Relaxed structures: Hf3Sn on amorphous ZrO2

The learned potential PET-MAD made the oxide and the electrode by melting and quenching. DFT then relaxed the atoms toward forces of 0.1 eV/Å.

A periodic stack of oxide and electrode (Hf38O84Sn13Zr42), relaxed in r2SCAN:
177
Lattice="10.5 0 0 0 10.5 0 0 0 25.2171" pbc="T T T"
O 8.674 1.46 0.01
O 6.837 6.032 0.05
Zr 1.188 6.559 0.172
O 3.205 0.872 0.527
O 0.537 1.318 0.679
Zr 9.511 10.038 0.807
Zr 10.026 3.066 0.871
O 8.116 8.36 0.857
O 0.325 8.188 0.969
O 0.624 4.809 1.054
Zr 6.932 1.787 1.235
O 5.433 3.428 1.325
O 5.111 8.845 1.317
O 8.119 3.534 1.623
O 2.846 2.997 1.821
O 4.926 6.193 1.763
O 7.788 0.029 1.892
Zr 6.767 5.183 1.976
O 2.207 6.596 2.054
O 2.653 9.382 2.142
Zr 1.951 0.864 2.158
Zr 6.919 8.695 2.51
O 0.2 10.207 2.608
Zr 3.925 7.786 2.77
O 0.188 3.033 2.914
O 7.668 6.718 2.87
Zr 0.959 8.267 2.94
Zr 1.361 4.843 3.043
O 5.912 1.517 3.053
Zr 4.409 3.022 3.261
O 0.052 6.397 3.483
O 6.099 4.377 3.773
O 2.972 1.355 3.899
O 5.426 8.166 3.913
O 3.225 4.605 3.967
O 8.505 1.279 4.273
O 2.496 7.915 4.355
O 7.811 9.072 4.355
Zr 9.604 2.941 4.737
Zr 8.88 7.066 4.7
O 10.43 8.615 4.756
Zr 6.561 1.329 5.04
O 8.832 4.934 5.036
O 0.902 4.278 5.088
O 4.874 2.558 5.286
O 5.197 10.326 5.485
O 7.006 6.774 5.637
Zr 9.263 10.141 5.598
Zr 6.646 4.798 5.714
Zr 3.492 0.864 5.921
O 7.591 2.906 5.988
Zr 2.885 4.433 6.024
O 10.2 1.441 6.247
Zr 1.442 8.039 6.204
Zr 6.435 8.69 6.19
O 4.774 5.246 6.419
O 7.488 0.176 6.631
O 2.447 2.504 6.551
Hf 10.4 5.197 6.658
O 1.986 6.12 6.788
O 2.444 9.786 6.819
Hf 8.882 2.495 7.581
O 5.079 7.959 7.679
Hf 9.29 7.779 8.111
Hf 0.515 10.343 8.18
Hf 1.791 2.933 8.421
Hf 4.513 5.943 8.364
Sn 4.822 1.476 8.649
Sn 7.518 5.337 8.636
Hf 3.485 9.091 8.79
Hf 7.886 10.42 8.85
Hf 1.487 6.611 9.146
Sn 10.097 4.402 9.493
Hf 6.38 8.011 9.521
Hf 7.193 2.865 10.183
Hf 9.877 1.55 10.406
Hf 2.225 1.038 10.457
Hf 3.957 3.619 10.616
Hf 10.05 8.977 10.87
Hf 3.891 6.887 11.008
Hf 5.094 10.497 11.188
Hf 6.18 5.424 11.484
Hf 9.045 6.067 11.6
Hf 1.184 3.663 11.805
Hf 2.482 9.233 11.958
Hf 7.854 0.561 12.085
Sn 1.375 6.502 12.409
Hf 7.258 8.338 12.485
Sn 5.818 2.648 12.736
Hf 3.161 1.568 13.088
Hf 8.733 3.371 13.06
Hf 0.185 0.575 13.25
Hf 3.577 4.741 13.573
Hf 4.626 7.624 13.886
Hf 10.054 8.207 13.866
Sn 7.322 5.963 14.287
Hf 5.352 10.478 14.4
Sn 1.174 2.929 14.639
Hf 10.266 5.332 14.806
Sn 2.389 9.636 14.862
Sn 8.058 1.296 15.05
Hf 7.557 8.726 15.532
Sn 4.448 2.689 15.603
Sn 2.218 6.78 15.633
Hf 4.924 5.702 16.296
Sn 10.103 10.066 16.396
Hf 7.422 3.954 16.564
Hf 10.027 2.614 17.037
Sn 5.104 8.619 16.955
Hf 2.274 1.116 17.111
Hf 2.16 4.241 17.081
Hf 6.251 0.945 17.387
O 6.327 2.999 18.122
O 4.384 4.971 18.295
O 0.214 7.649 18.331
O 8.178 4.757 18.443
O 2.82 2.719 18.531
O 4.728 0.973 18.848
Zr 9.939 5.922 18.761
Zr 6.535 6.061 18.803
O 2.253 10.454 18.767
O 8.055 7.356 18.873
O 7.631 0.932 18.953
O 1.49 5.063 18.953
Zr 7.665 9.37 19.108
O 10.005 2.804 19.154
Zr 4.735 3.017 19.432
Zr 0.806 9.142 19.377
Zr 4.132 9.596 19.518
Zr 7.931 2.892 19.584
Zr 3.264 6.142 19.625
O 2.602 8.077 19.551
Zr 1.395 3.04 20.02
O 5.143 6.97 20.114
O 9.415 9.755 20.074
O 6.389 4.529 20.257
O 6.093 9.422 20.403
O 3.441 4.07 20.672
O 9.977 5.944 20.716
O 2.12 1.456 21.042
O 5.984 2.264 20.993
O 8.645 3.418 21.568
O 2.986 6.344 21.594
O 0.696 8.779 21.553
O 3.871 8.893 21.678
O 1.064 3.965 21.813
Zr 5.69 7.949 21.891
Zr 9.256 9.662 22.17
Zr 6.523 4.407 22.302
O 7.742 8.236 22.311
O 7.713 0.56 22.499
Zr 2.229 8.007 22.546
Zr 9.989 5.209 22.588
O 10.398 0.872 22.658
Zr 2.898 4.537 22.687
Zr 5.824 1.435 22.833
O 7.978 5.671 22.813
O 5.314 6.014 22.843
Zr 1.963 1.048 22.957
O 4.692 3.32 23.128
O 4.056 0.57 23.184
Zr 8.912 2.175 23.182
O 1.407 6.097 23.347
O 7.057 2.928 23.639
O 2.092 9.682 23.802
O 2.279 2.788 23.883
O 5.497 8.4 23.937
O 9.922 3.663 24.103
O 9.424 9.207 24.109
Zr 8.105 7.409 24.271
O 9.798 6.457 24.374
O 3.516 4.96 24.742
O 3.077 7.659 24.729
Zr 4.84 6.511 24.91
Zr 3.978 9.689 24.908
O 5.619 1.192 25.038
Zr 3.911 2.798 25.207

A periodic stack of oxide and electrode (Hf38O84Sn13Zr42), relaxed in r2SCAN:
177
Lattice="10.5 0 0 0 10.5 0 0 0 25.7073" pbc="T T T"
Zr 7.202 1.406 0.199
Zr 6.965 6.109 0.302
Zr 2.06 3.694 0.386
Zr 9.332 3.717 0.709
O 2.719 1.812 0.925
O 3.144 7.218 1.042
O 0.527 5.101 1.088
Zr 9.243 9.221 1.238
O 5.346 1.75 1.35
O 0.278 2.618 1.526
O 0.208 7.62 1.515
Zr 2.167 9.056 1.537
O 7.68 2.982 1.726
O 8.49 5.427 1.678
O 5.835 5.523 2.004
O 8.508 0.577 2.074
O 3.284 4.129 2.067
O 0.484 10.12 2.084
O 8.029 8.174 2.415
O 3.45 10.346 2.448
Zr 3.893 2.16 2.696
Zr 3.689 6.084 2.768
Zr 10.365 6.127 2.942
Zr 0.067 1.341 3.09
Zr 7.197 4.603 3.175
O 2.548 8.092 3.395
O 6.044 10.125 3.53
Zr 7.297 1.274 3.628
O 4.987 7.525 3.594
O 1.936 1.941 3.683
O 5.879 3.019 3.756
O 1.59 5.774 3.949
O 9.072 2.368 4.037
O 9.173 5.021 4.133
Zr 7.146 8.471 4.156
Zr 4.159 9.459 4.155
O 10.156 7.581 4.398
O 3.9 5.059 4.558
O 7.055 6.229 4.574
O 8.327 10.146 4.587
O 4.176 1.216 4.664
O 0.221 0.619 5.195
Zr 1.578 7.717 5.242
O 2.589 9.705 5.438
Zr 2.165 1.282 5.616
O 7.216 1.939 5.646
Zr 5.171 6.385 5.554
O 5.56 8.487 5.748
O 0.687 3.147 5.921
Zr 2.111 4.643 5.912
Zr 8.968 6.195 5.926
Zr 5.279 2.603 5.963
Zr 9.213 2.551 6.142
O 8.123 8.111 6.079
Zr 9.457 9.725 6.242
O 3.225 2.938 6.34
O 3.082 6.705 6.372
O 5.61 4.55 6.548
O 0.547 6.056 6.486
O 8.45 4.366 6.76
O 0.545 8.57 6.798
O 9.196 0.925 7.426
Hf 6.51 8.248 7.633
Sn 5.64 0.518 8.074
Hf 6.887 5.057 8.051
Hf 3.949 6.261 8.409
Hf 0.943 7.169 8.377
Hf 8.645 0.038 9.224
Sn 1.529 10.288 9.188
Sn 8.776 7.378 9.261
Sn 1.792 4.355 9.441
Hf 3.713 2.031 9.841
Hf 3.856 8.838 9.792
Hf 6.845 2.662 9.922
Hf 9.342 4.547 10.104
Hf 6.209 7.098 10.62
Hf 0.38 1.854 10.786
Hf 5.83 10.464 10.939
Hf 4.533 4.813 10.962
Hf 2.181 6.827 11.266
Hf 0.197 9.378 11.808
Hf 3.032 0.261 12.113
Hf 9.514 6.729 12.093
Hf 8.311 1.325 12.261
Sn 7.188 4.606 12.34
Hf 5.274 2.415 12.387
Hf 2.344 3.576 12.5
Sn 7.584 8.855 12.627
Hf 9.999 3.807 12.851
Hf 4.397 8.195 12.985
Hf 0.463 1.183 13.73
Hf 1.49 6.214 14
Hf 4.519 5.132 14.078
Hf 6.079 0.308 14.326
Sn 1.93 9.171 14.338
Sn 3.648 2.151 14.888
Hf 9.46 8.801 14.909
Hf 7.856 2.678 14.969
Sn 9.056 5.791 14.979
Hf 6.4 7.962 15.278
Hf 0.94 3.668 15.47
Sn 3.542 7.237 16.135
Sn 6.346 5.201 16.484
Sn 9.978 1.116 16.584
Hf 4.334 9.997 16.578
Hf 7.454 10.241 16.899
Hf 0.617 6.224 16.974
Hf 3.342 4.552 17.248
Hf 1.455 9.359 17.242
Hf 5.693 2.408 17.339
Hf 8.881 3.976 17.495
Sn 2.334 1.824 17.593
Hf 8.317 7.206 17.613
O 5.746 0.367 18.05
O 1.468 5.528 18.642
O 7.962 9.11 18.609
O 3.88 5.178 19.247
Zr 2.88 7.124 19.162
O 5.971 3.068 19.297
Zr 9.909 9.254 19.397
O 8.952 3.816 19.494
O 1.51 8.961 19.487
Zr 5.929 9.356 19.609
O 9.459 7.119 19.869
O 9.693 0.588 20.03
Zr 10.454 5.288 20.005
Zr 2.619 0.077 20.155
Zr 4.121 3.506 20.262
O 4.503 7.828 20.313
O 2.574 2.104 20.648
O 6.921 0.395 20.748
Zr 7.245 3.821 20.754
O 7.009 7.968 20.816
O 4.482 10.444 20.783
O 1.688 6.458 20.89
O 5.881 5.132 21.486
O 8.757 5.18 21.726
Zr 8.768 0.659 21.758
O 5.46 2.66 21.803
O 0.648 4.167 21.879
Zr 8.687 7.226 21.894
O 9.642 9.15 21.872
O 1.68 0.01 21.973
Zr 5.457 7.175 21.992
O 8.096 2.644 22.119
O 3.229 4.003 22.245
Zr 5.569 0.684 22.39
Zr 1.857 2.17 22.579
O 10.342 1.658 22.73
Zr 2.084 5.727 22.683
O 2.506 7.905 23.037
O 10.478 6.996 23.121
Zr 0.869 8.972 23.114
O 7.315 10.413 23.133
Zr 9.597 3.619 23.201
O 7.216 7.243 23.233
O 5.106 8.839 23.271
O 3.527 1.249 23.421
O 4.235 6.088 23.367
Zr 5.048 3.909 23.563
O 5.84 1.978 24.32
O 1.025 3.287 24.327
Zr 6.927 8.934 24.538
O 6.466 4.764 24.71
O 9.352 5.043 24.739
O 1.917 6.048 24.753
Zr 3.711 7.654 24.774
O 8.657 2.524 24.937
O 3.73 3.577 24.977
O 0.466 8.836 25.064
Zr 0.033 6.673 25.303
Zr 4.139 1.01 25.39
O 8.337 10.209 25.439
O 5.639 7.522 25.544
O 8.437 7.612 25.545
O 3.136 9.571 25.459
O 5.804 10.293 25.565

A periodic stack of oxide and electrode (Hf38O84Sn13Zr42), relaxed in r2SCAN:
177
Lattice="10.5 0 0 0 10.5 0 0 0 25.3918" pbc="T T T"
Zr 7.247 9.75 0.117
O 2.67 2.301 0.197
O 9.126 3.437 0.42
Zr 3.831 4.227 0.364
O 5.32 5.669 0.368
Zr 7.199 2.502 0.483
O 1.232 8.222 0.592
O 9.352 9.208 0.838
O 0.529 0.933 0.92
O 5.204 2.744 0.963
O 2.446 5.587 0.963
O 5.621 0.158 1.196
O 8.166 0.861 1.185
O 7.791 5.955 1.217
O 3.068 10.444 1.518
O 10.378 5.941 1.573
O 0.847 3.454 1.82
Zr 5.712 6.929 1.916
O 7.1 8.439 1.876
O 4.213 8.252 2.037
Zr 9.066 7.462 2.115
Zr 2.169 1.825 2.266
Zr 9.165 4.253 2.403
Zr 2.005 8.793 2.363
Zr 9.627 0.294 2.525
O 7.206 3.481 2.473
O 3.457 3.75 2.53
Zr 1.797 4.998 2.991
Zr 4.865 10.069 2.956
O 1.236 0.214 3.187
O 10.355 8.678 3.23
O 9.53 2.206 3.271
Zr 5.351 2.819 3.255
O 2.013 6.99 3.277
O 3.813 1.277 3.467
O 8.552 6.083 3.542
O 5.545 6.341 3.747
O 6.255 1.067 3.773
O 10.461 4.559 4.109
O 8.584 10.172 4.151
O 3 9.168 4.289
O 1.798 2.508 4.444
O 5.777 9.12 4.564
O 2.496 5.199 4.98
O 5.002 3.565 5.094
Zr 2.132 0.332 5.157
Zr 10.322 2.644 5.163
Zr 2.313 7.275 5.325
Zr 7.048 10.468 5.398
O 0.168 0.642 5.492
Zr 9.095 5.79 5.481
O 0.199 7.09 5.451
Zr 6.039 7.252 5.473
O 8.127 7.873 5.515
Zr 9.822 9.04 5.498
O 8.664 3.677 5.825
O 7.028 5.598 5.992
Zr 3.034 3.512 6.18
O 4.14 7.234 6.238
O 3.413 1.358 6.288
O 6.485 1.59 6.444
O 1.425 9.101 6.442
Zr 6.581 3.697 6.497
O 8.643 10.207 6.8
O 0.887 3.216 6.934
O 3.604 4.909 7.492
Hf 4.877 1.23 7.667
Hf 3.933 6.78 8.275
Hf 1.26 8.398 8.405
Sn 9.565 6.356 8.531
Sn 5.941 9.056 8.494
Hf 8.397 0.279 8.701
Hf 0.122 3.01 8.794
Hf 4.592 3.909 9.075
Sn 7.592 3.143 9.284
Sn 2.61 1.67 9.523
Hf 6.702 6.276 9.723
Sn 1.756 5.178 9.927
Hf 3.415 9.328 10.257
Hf 0.395 0.085 10.473
Hf 5.468 1.128 10.481
Hf 8.83 8.459 10.897
Hf 9.517 5.454 11.267
Hf 4.061 6.308 11.456
Sn 1.145 7.822 11.616
Hf 5.972 8.853 11.557
Hf 7.998 0.551 11.857
Hf 7.02 3.58 11.973
Sn 4.122 3.429 12.116
Sn 10 2.645 12.391
Hf 2.286 1.249 12.611
Sn 7.018 6.42 12.756
Hf 1.363 4.864 13.03
Hf 3.283 8.884 13.347
Hf 5.285 1.016 13.472
Hf 0.001 10.176 13.572
Hf 7.85 9.068 14.21
Hf 9.025 4.861 14.345
Hf 0.443 7.445 14.457
Hf 7.848 1.948 14.592
Hf 5.908 4.153 14.611
Sn 3.429 6.173 14.595
Hf 2.962 3.176 14.979
Hf 2.336 0.252 15.377
Hf 0.184 2.216 15.364
Hf 6.224 6.926 15.6
Sn 5.079 9.565 15.713
Hf 1.07 5.205 16.453
Hf 5.244 1.976 16.606
Hf 10.153 9.511 16.662
Sn 8.924 6.675 16.842
Hf 2.73 8.025 16.777
Hf 4.399 4.912 17.034
Hf 7.673 3.763 17.055
Hf 7.443 0.069 17.187
Hf 2.27 2.257 17.726
O 2.044 6.429 17.995
Sn 9.688 1.65 18.076
O 4.263 1.736 18.51
O 2.691 9.353 18.473
O 10.448 8.614 18.745
Zr 4.714 9.991 18.814
O 7.281 4.37 18.933
O 6.785 9.723 18.932
O 4.438 4.838 19.059
Zr 5.62 3.248 19.517
Zr 0.381 6.607 19.482
Zr 8.396 8.619 19.597
O 1.902 1.535 19.747
Zr 3.326 6.519 19.701
O 4.662 8.032 19.814
Zr 1.117 9.959 19.756
O 9.848 4.847 19.916
O 7.04 6.963 19.912
Zr 0.625 3.329 20.304
O 1.783 5.179 20.609
Zr 8.029 5.334 20.577
O 1.8 7.891 20.665
O 4.619 0.239 20.759
O 9.591 10.01 20.893
O 9.405 7.193 21.036
O 4.361 3.041 21.24
O 6.72 3.93 21.329
O 9.621 2.592 21.422
Zr 3.067 1.468 21.504
Zr 5.72 7.304 21.457
O 4.221 5.945 21.553
O 1.845 10.294 21.662
O 6.993 1.315 21.802
O 7.149 8.909 21.773
O 1.806 2.975 22.042
Zr 8.98 0.939 22.176
O 4.385 8.605 22.385
Zr 2.739 4.776 22.509
O 7.322 6.269 22.494
Zr 5.739 10.271 22.474
Zr 2.369 8.525 22.638
Zr 5.853 2.914 22.83
Zr 8.833 7.924 22.914
O 4.354 1.283 23.205
O 0.353 8.346 23.449
O 2.326 6.594 23.472
O 4.198 4.028 23.734
O 10.427 1.32 23.804
O 8.771 9.885 23.769
O 6.943 3.89 24.243
O 1.297 4.397 24.248
O 9.465 6.259 24.218
O 6.798 1.284 24.297
O 2.412 9.942 24.253
O 5.418 9.635 24.391
O 7.36 7.853 24.536
Zr 7.471 5.811 24.665
Zr 0.239 9.945 24.801
Zr 0.931 6.376 25.035
Zr 0.493 2.766 25.145
Zr 4.025 0.44 25.175

A periodic stack of oxide and electrode (Hf38O84Sn13Zr42), relaxed in r2SCAN:
177
Lattice="10.5 0 0 0 10.5 0 0 0 25.3535" pbc="T T T"
Zr 0.115 7.347 0.007
O 5.854 4.141 0.115
Zr 6.918 8.861 0.065
Zr 7.526 5.509 0.176
O 7.742 0.214 0.35
O 1.975 6.116 0.264
O 8.453 3.365 0.449
Zr 6.768 2.115 0.472
Zr 4.174 6.01 0.531
O 10.19 1.394 0.984
O 8.214 7.474 1.044
O 2.3 0.144 1.159
O 3.678 7.963 1.213
O 10.311 9.203 1.282
O 0.417 3.835 1.47
O 5.128 1.667 1.601
O 3.391 4.385 1.644
O 5.959 9.208 1.931
O 0.195 6.76 2.02
O 8.022 5.072 2.246
O 5.423 6.266 2.195
Zr 1.563 5.273 2.337
Zr 0.794 0.334 2.408
O 7.499 2.043 2.469
Zr 9.103 3.291 2.543
Zr 3.962 2.72 2.833
Zr 9.24 8.013 2.914
Zr 6.629 0.268 3.134
Zr 4.652 8.031 3.072
O 8.467 9.917 3.279
O 2.268 1.62 3.38
O 10.119 1.716 3.619
O 2.68 6.607 3.639
Zr 6.785 5.532 3.763
O 7.514 7.475 3.761
O 5.332 3.99 3.914
O 10.479 4.405 3.868
O 0.339 9.416 3.97
O 2.605 4.08 4.122
O 3.132 9.158 4.135
O 5.016 1.434 4.217
O 5.698 9.399 4.489
O 8.001 3.854 4.582
Zr 1.093 2.783 4.755
O 5.175 6.719 4.761
O 10.261 6.922 4.766
Zr 1.599 7.931 4.911
O 7.559 1.098 4.982
Zr 9.355 0.14 5.131
Zr 3.768 5.303 5.276
Zr 6.355 2.654 5.375
Zr 9.477 5.175 5.577
Zr 3.995 10.42 5.572
O 7.595 6.02 5.766
O 0.426 1.201 5.928
Zr 6.687 7.956 5.86
O 8.373 9.106 6.085
O 2.712 6.72 6.29
O 4.859 3.912 6.401
O 0.217 3.817 6.452
O 5.317 1.215 6.734
O 4.897 8.996 6.8
Hf 3.96 2.564 7.588
Hf 0.981 2.073 7.694
Sn 1.02 9.342 7.702
Hf 3.551 7.815 7.883
Hf 8.597 9.36 8.174
Hf 5.707 10.256 8.335
Sn 8.229 2.112 8.445
Sn 6.332 7.018 8.743
Sn 9.455 6.771 9.36
Hf 3.014 0.081 9.467
Hf 10.191 3.82 9.941
Sn 5.431 2.599 9.97
Hf 4.174 5.389 10.006
Hf 10.441 0.739 10.27
Hf 7.346 4.765 10.395
Hf 2.377 2.725 10.54
Hf 1.65 7.585 10.474
Sn 7.33 9.915 10.774
Hf 4.538 8.37 10.976
Hf 7.724 2.152 11.92
Hf 9.8 8.773 12.017
Hf 4.901 0.694 12.06
Hf 9.933 5.736 12.143
Hf 2.083 10.169 12.158
Hf 2.392 4.941 12.523
Sn 7.231 6.901 12.48
Hf 5.217 4.053 12.606
Hf 0.138 2.628 12.724
Hf 1.57 7.528 13.615
Hf 7.165 9.756 13.712
Hf 4.575 6.809 13.761
Hf 2.689 1.982 14.216
Hf 7.874 4.442 14.198
Hf 4.045 9.691 14.449
Hf 0.301 10.353 14.521
Hf 5.673 1.94 14.609
Sn 8.549 1.688 14.674
Hf 9.087 7.46 14.732
Sn 0.202 4.883 14.87
Hf 3.018 4.941 15.461
Sn 5.831 5.146 16.237
Sn 6.64 8.131 16.204
Sn 0.847 7.938 16.542
Hf 0.026 2.47 16.704
Hf 2.383 0.027 16.825
Hf 8.791 10.236 16.847
Hf 3.829 7.718 16.932
Sn 3.977 2.66 17.014
Hf 5.463 0.093 17.143
Hf 7.415 2.774 17.291
Hf 8.732 5.574 17.427
O 0.397 2.293 18.608
O 1.875 10.498 18.739
O 9.423 9.949 18.794
O 10.156 5.732 19.021
O 3.885 7.757 19.03
O 7.645 6.53 19.053
O 6.968 2.505 19.23
O 5.659 10.083 19.156
Zr 7.594 0.506 19.537
O 1.996 4.447 19.538
Zr 2.247 6.446 19.535
O 4.806 4.554 19.59
Zr 6.027 7.895 19.572
Zr 9.469 7.773 19.812
Zr 3.643 10.118 19.817
Zr 6.808 4.611 19.893
Zr 10.476 3.82 19.982
Zr 0.429 0.495 20.098
Zr 3.532 3.209 20.075
O 0.962 7.71 20.293
O 7.659 8.911 20.306
O 9.171 1.612 20.568
O 4.016 1.303 20.972
O 1.334 2.202 21.03
O 8.629 4.253 20.998
O 5.89 6.525 21.085
O 1.971 10.061 21.139
O 10.055 9.461 21.308
O 4.657 9.02 21.453
O 6.892 0.521 21.614
O 6.283 3.403 21.63
O 2.938 6.73 21.571
O 0.591 4.84 21.745
O 8.867 7.144 21.651
O 3.371 3.81 22.034
Zr 8.068 2.332 22.186
Zr 8.306 9.32 22.328
Zr 1.798 8.509 22.399
Zr 9.306 5.482 22.697
Zr 5.162 0.29 22.847
Zr 2.332 1.907 22.837
Zr 5.068 7.33 22.761
Zr 2.17 5.366 23.056
O 8.892 0.559 23.221
O 6.474 8.845 23.231
O 9.422 3.346 23.29
Zr 5.351 3.767 23.334
O 0.671 6.831 23.275
O 3.053 10.437 23.297
O 7.311 5.187 23.477
O 4.254 2.064 23.639
O 3.337 7.91 23.747
O 6.691 2.069 23.782
O 4.215 5.489 23.775
O 0.761 1.316 24.021
O 1.739 3.639 24.058
O 8.931 8.63 24.244
O 1.08 9.067 24.389
O 9.521 5.652 24.817
O 5.118 10.095 24.83
Zr 9.924 10.424 24.869
Zr 0.004 3.033 24.967
O 5.918 6.993 24.956
Zr 3.204 9.512 25.2

A periodic stack of oxide and electrode (Hf38O84Sn13Zr42), relaxed in r2SCAN:
177
Lattice="10.5 0 0 0 10.5 0 0 0 26.0259" pbc="T T T"
Zr 2.128 7.615 0.016
Zr 2.28 2.787 0.061
Zr 9.79 0.086 0.257
Zr 7.543 3.244 0.477
Zr 9.933 5.619 0.473
O 0.847 9.368 0.68
O 6.096 10.061 0.75
O 3.507 1.226 0.866
O 0.803 1.463 0.994
O 3.759 6.554 0.983
O 3.314 9.039 1.026
O 3.486 4.038 1.132
O 0.943 4.061 1.208
O 8.786 1.618 1.359
O 6.365 7.452 1.352
O 6.165 4.638 1.507
O 1.103 6.644 1.516
O 6.204 2.058 1.59
O 8.74 9.565 1.763
Zr 2.16 0.033 1.921
O 8.802 4.246 1.925
O 9.076 6.844 1.899
Zr 4.625 8.13 2.329
Zr 7.209 0.312 2.386
Zr 2.439 5.295 2.362
Zr 10.326 2.7 2.478
Zr 7.343 6.016 2.674
Zr 5.736 3.233 3.215
O 1.685 1.833 3.309
Zr 9.601 8.328 3.275
O 5.801 9.57 3.409
O 3.171 7.002 3.46
O 3.29 9.723 3.489
O 0.721 9.681 3.612
O 4.015 4.478 3.734
O 5.686 6.931 3.72
O 7.045 1.699 3.937
O 1.284 4.489 3.866
O 9.643 1.738 4.135
O 4.464 1.947 4.096
O 6.998 4.53 4.192
O 8.17 7.206 4.194
O 8.298 9.704 4.278
O 0.404 7.122 4.524
Zr 2.079 8.303 4.666
Zr 2.777 3.061 4.843
Zr 4.47 0.109 5.002
Zr 6.714 8.401 4.998
Zr 0.79 0.942 5.196
Zr 4.307 6.12 5.294
Zr 8.089 0.928 5.574
O 4.228 8.453 5.582
O 2.824 1.057 5.688
O 0.965 2.844 5.809
Zr 0.767 5.42 5.78
O 6.312 10.39 5.866
O 2.779 4.702 6.146
O 6.325 6.684 6.133
O 9.903 0.195 6.422
Zr 7.222 4.631 6.361
O 1.736 9.215 6.445
O 5.199 4.39 6.456
O 9.264 5.415 6.47
O 7.886 2.618 6.758
Hf 3.282 8.084 7.612
Hf 0.269 9.294 7.888
Hf 3.767 4.767 8.019
Hf 6.121 7.264 8.082
Hf 9.149 6.449 8.238
Hf 8.243 2.267 8.79
Sn 7.945 9.644 8.869
Sn 2.971 1.569 8.994
Sn 0.614 3.711 8.979
Sn 6.782 4.843 9.53
Hf 1.384 6.514 9.469
Hf 5.152 9.589 9.79
Hf 5.514 2.229 10.329
Hf 2.24 9.444 10.396
Hf 0.181 1.137 10.502
Hf 4.275 6.68 10.583
Hf 9.983 8.372 10.747
Hf 9.625 5.29 11.052
Hf 7.14 7.459 11.263
Hf 2.721 4.267 11.384
Sn 8.219 2.717 11.77
Hf 7.684 10.334 11.934
Hf 3.069 1.358 12.072
Hf 5.819 4.642 12.379
Hf 1.377 6.922 12.462
Hf 4.735 9.173 12.615
Hf 0.533 2.982 12.972
Hf 0.83 10.256 13.207
Hf 5.86 1.728 13.367
Hf 9.186 8.09 13.6
Hf 8.556 4.948 13.775
Sn 3.726 6.14 14.063
Hf 6.469 7.005 14.253
Hf 8.827 1.374 14.418
Sn 3.424 3.148 14.441
Hf 1.066 5.167 15.018
Hf 3.724 10.392 15.028
Hf 6.922 9.715 15.05
Sn 1.31 8.103 15.256
Hf 1.077 1.774 15.6
Hf 6.069 4.402 15.553
Hf 8.847 6.491 16.21
Sn 6.241 1.63 16.375
Sn 9.412 3.616 16.36
Sn 9.819 9.915 16.351
Hf 3.525 7.492 17.092
Sn 6.241 6.771 17.406
Hf 2.177 10.055 17.453
Hf 0.603 7.399 18.203
Hf 5.69 9.747 18.204
Sn 8.369 8.485 18.518
O 2.692 6.75 18.832
O 2.743 0.225 19.258
O 6.395 0.792 19.531
O 1.652 3.441 19.625
O 4.395 4.754 19.854
O 0.241 6.156 19.881
O 9.915 1.46 20.02
O 8.06 3.827 20.055
O 5.068 9.294 20.116
Zr 1.438 1.554 20.246
Zr 2.487 5.113 20.19
Zr 2.959 8.684 20.213
Zr 8.016 1.794 20.321
Zr 6.117 4.662 20.71
Zr 9.373 5.164 21.016
O 1.327 9.815 21.114
O 3.386 1.905 21.214
Zr 10.479 8.221 21.177
Zr 6.727 8.349 21.212
Zr 5.018 0.67 21.258
O 6.178 2.605 21.271
O 7.508 6.23 21.277
O 8.709 9.219 21.32
O 2.076 7.154 21.708
O 5.037 7.32 21.794
O 0.271 4.241 22.108
O 2.808 4.614 22.199
O 3.592 9.698 22.213
O 6.577 10.216 22.178
O 1.148 1.739 22.384
O 9.963 6.609 22.445
O 8.389 1.682 22.476
O 5.806 4.708 22.679
O 8.377 4.212 22.934
Zr 3.02 2.743 23.031
O 10.446 9.259 23.14
Zr 1.344 5.793 23.195
Zr 8.581 10.107 23.18
Zr 1.71 10.26 23.16
O 4.928 1.608 23.29
Zr 6.622 2.868 23.327
O 7.413 8.068 23.337
Zr 4.161 7.919 23.457
Zr 10.011 2.9 23.581
Zr 7.403 5.999 23.62
O 1.39 3.606 24.348
O 2.377 8.71 24.316
O 9.998 0.982 24.435
O 2.681 1.143 24.483
O 3.163 6.287 24.471
O 5.153 9.362 24.605
O 5.652 6.785 24.688
O 3.977 3.442 24.837
O 6.58 4.314 24.983
O 0.626 6.384 25.029
O 6.794 1.734 25.065
O 8.355 9.61 25.159
Zr 4.939 0.745 25.398
O 9.312 3.698 25.38
O 8.3 6.445 25.395
Zr 6.807 8.372 25.598
Zr 4.71 5.128 25.723
